Relaxed structures: Pm-3n Nb3Te(111) on Fm-3m Al(111)

1 cell of Nb3Te(111) on 7 of Al(111), with [01-1] along [2-31]; the film is strained by +0.2% and +0.2% in the plane and +0.0% along its normal. The learned potential PET-MAD placed the film on the substrate, for up to three pairs of terminations. DFT then relaxed up to 6 Å on each side of the interface, with the rest of the substrate held and the rest of the film rigid, and the same atoms of each slab alone.

The interface (42 Al, 24 Nb and 8 Te atoms), relaxed in r2SCAN+rVV10:
74
Lattice="-1.4063 7.3076 0 -5.6254 -4.8717 0 0 0 38.4" pbc="T T F"
Al -5.627 -1.633 6.651
Al -2.814 -1.633 6.651
Al -4.221 0.803 6.651
Al -1.408 0.803 6.651
Al -5.627 3.239 6.651
Al -2.814 3.239 6.651
Al -1.408 5.675 6.651
Al -5.624 -3.252 8.969
Al -4.217 -0.816 8.969
Al -1.405 -0.816 8.969
Al -5.624 1.62 8.969
Al -2.811 1.62 8.969
Al -4.217 4.056 8.969
Al -1.405 4.056 8.969
Al -4.219 -2.436 11.266
Al -5.625 0 11.266
Al -2.813 0 11.266
Al 0 0 11.266
Al -4.219 2.436 11.266
Al -1.406 2.436 11.266
Al -2.813 4.872 11.266
Al -5.625 -1.624 13.562
Al -2.813 -1.624 13.562
Al -4.219 0.812 13.562
Al -1.406 0.812 13.562
Al -5.625 3.248 13.562
Al -2.813 3.248 13.562
Al -1.406 5.684 13.562
Al -5.673 -3.327 15.849
Al -4.135 -0.817 15.846
Al -2.831 1.596 15.879
Al -5.646 1.651 15.879
Al -4.191 4.056 15.876
Al -1.454 4.145 15.851
Al -1.419 -0.814 16.675
Al -4.218 -2.459 17.983
Al -5.592 0.011 17.985
Al -1.429 2.46 17.982
Al -4.223 2.441 18.287
Al -3.043 -0.379 19.183
Al -0.213 0.396 19.172
Al -2.355 4.863 19.183
Nb -5.512 1.098 20.457
Nb -2.412 1.993 20.455
Nb -4.732 4.231 20.459
Te -5.624 -1.618 21.27
Nb -5.633 -4.533 21.958
Nb -3.099 -0.163 21.961
Nb -2.521 4.717 21.959
Te -4.222 2.441 22.733
Nb -3.856 -2.217 23.484
Nb -5.994 0.211 23.485
Nb -1.404 2.021 23.482
Te -1.407 -0.805 24.241
Nb -3.872 0.62 25.005
Nb -5.972 3.051 25.002
Nb -2.819 3.658 25.002
Te -5.628 -1.619 25.763
Nb -2.83 -2.033 26.509
Nb -6.667 1.012 26.507
Nb -1.76 1.04 26.508
Te -4.222 2.441 27.281
Nb -5.287 -3.431 28.065
Nb -4.227 -0.416 28.067
Nb -1.743 3.866 28.064
Te -1.408 -0.805 28.626
Nb -5.719 1.264 29.527
Nb -2.449 1.739 29.524
Nb -4.495 4.328 29.528
Te -5.628 -1.617 30.436
Nb -3.038 -0.323 30.903
Nb -0.181 0.365 30.904
Nb -2.419 4.855 30.904
Te -4.214 2.439 31.812

The strained slab of Pm-3n Nb3Te(111) alone (24 Nb and 8 Te atoms), relaxed in r2SCAN+rVV10:
32
Lattice="-1.4063 7.3076 0 -5.6254 -4.8717 0 0 0 25.6" pbc="T T F"
Nb -5.317 1.22 7.174
Nb -2.616 2.088 7.182
Nb -4.739 3.995 7.178
Te -5.632 -1.617 7.649
Nb -5.572 -4.543 8.536
Nb -3.132 -0.11 8.531
Nb -2.569 4.657 8.532
Te -4.225 2.437 9.469
Nb -3.888 -2.215 10.018
Nb -5.993 0.186 10.016
Nb -1.392 2.03 10.019
Te -1.414 -0.809 10.798
Nb -3.881 0.599 11.598
Nb -5.99 3.059 11.597
Nb -2.808 3.657 11.595
Te -5.632 -1.621 12.34
Nb -2.835 -2.035 13.086
Nb -6.671 1.01 13.084
Nb -1.764 1.037 13.086
Te -4.226 2.438 13.858
Nb -5.291 -3.433 14.643
Nb -4.231 -0.419 14.644
Nb -1.747 3.864 14.641
Te -1.413 -0.808 15.203
Nb -5.723 1.262 16.104
Nb -2.453 1.736 16.102
Nb -4.499 4.326 16.105
Te -5.633 -1.619 17.013
Nb -3.042 -0.326 17.48
Nb -0.185 0.362 17.481
Nb -2.424 4.853 17.482
Te -4.218 2.437 18.39

The interface (42 Al, 24 Nb and 8 Te atoms), relaxed in r2SCAN+rVV10:
74
Lattice="-1.4063 7.3076 0 -5.6254 -4.8717 0 0 0 38.4" pbc="T T F"
Al -5.627 -1.633 6.943
Al -2.814 -1.633 6.943
Al -4.221 0.803 6.943
Al -1.408 0.803 6.943
Al -5.627 3.239 6.943
Al -2.814 3.239 6.943
Al -1.408 5.675 6.943
Al -5.624 -3.252 9.262
Al -4.217 -0.816 9.262
Al -1.405 -0.816 9.262
Al -5.624 1.62 9.262
Al -2.811 1.62 9.262
Al -4.217 4.056 9.262
Al -1.405 4.056 9.262
Al -4.219 -2.436 11.558
Al -5.625 0 11.558
Al -2.813 0 11.558
Al 0 0 11.558
Al -4.219 2.436 11.558
Al -1.406 2.436 11.558
Al -2.813 4.872 11.558
Al -5.625 -1.624 13.855
Al -2.813 -1.624 13.855
Al -4.219 0.812 13.855
Al -1.406 0.812 13.855
Al -5.625 3.248 13.855
Al -2.813 3.248 13.855
Al -1.406 5.684 13.855
Al -1.35 -0.853 16.114
Al -4.282 -0.836 16.117
Al -2.811 1.691 16.115
Al -5.634 -3.252 16.198
Al -5.621 1.617 16.195
Al -4.219 4.064 16.199
Al -1.411 4.06 16.311
Al -2.811 0.008 18.102
Al -4.242 -2.413 18.495
Al -4.19 2.453 18.497
Al -1.407 7.288 18.494
Al -5.633 0.05 18.654
Al -1.364 2.431 18.655
Al -2.844 4.848 18.655
Te -2.801 -0.011 20.684
Nb -5.453 -1.535 20.995
Nb -2.826 3.054 21.002
Nb -1.558 5.792 21
Te -5.622 3.252 21.799
Nb -2.37 -1.868 22.659
Nb -4.641 0.559 22.657
Nb -1.409 1.313 22.656
Te -1.402 4.061 23.395
Nb -4.542 -2.245 24.118
Nb -3.888 2.624 24.119
Nb -1.403 6.931 24.119
Te -2.809 0.001 24.878
Nb -5.63 0.402 25.637
Nb -1.053 2.244 25.637
Nb -3.153 4.666 25.637
Te -5.622 3.25 26.407
Nb -4.231 -1.238 27.147
Nb -1.028 -0.61 27.146
Nb -3.172 1.85 27.147
Te -1.403 4.062 27.919
Nb -5.274 1.436 28.72
Nb -0.337 1.418 28.715
Nb -4.226 4.456 28.717
Te -2.811 -0.001 29.24
Nb -5.213 -1.327 30.165
Nb -2.76 2.74 30.17
Nb -1.87 5.896 30.165
Te -5.626 3.256 31.106
Nb -2.618 -1.641 31.529
Nb -4.335 0.669 31.522
Nb -1.482 0.987 31.531

The strained slab of Pm-3n Nb3Te(111) alone (24 Nb and 8 Te atoms), relaxed in r2SCAN+rVV10:
32
Lattice="-1.4063 7.3076 0 -5.6254 -4.8717 0 0 0 25.6" pbc="T T F"
Te -2.814 0.007 7.201
Nb -5.483 -1.471 8.107
Nb -2.752 3.053 8.105
Nb -1.616 5.742 8.106
Te -5.629 3.25 8.556
Nb -2.382 -1.839 9.464
Nb -4.633 0.549 9.461
Nb -1.439 1.303 9.467
Te -1.41 4.065 10.365
Nb -4.565 -2.249 10.947
Nb -3.893 2.643 10.946
Nb -1.4 6.925 10.946
Te -2.819 0.003 11.707
Nb -5.629 0.416 12.521
Nb -1.054 2.229 12.519
Nb -3.176 4.67 12.517
Te -5.629 3.25 13.267
Nb -4.238 -1.238 14.006
Nb -1.034 -0.609 14.005
Nb -3.178 1.85 14.007
Te -1.41 4.062 14.778
Nb -5.28 1.436 15.579
Nb -0.344 1.418 15.574
Nb -4.232 4.456 15.577
Te -2.818 -0.001 16.099
Nb -5.219 -1.327 17.024
Nb -2.766 2.74 17.029
Nb -1.876 5.896 17.025
Te -5.632 3.256 17.965
Nb -2.625 -1.64 18.388
Nb -4.342 0.669 18.381
Nb -1.488 0.987 18.391
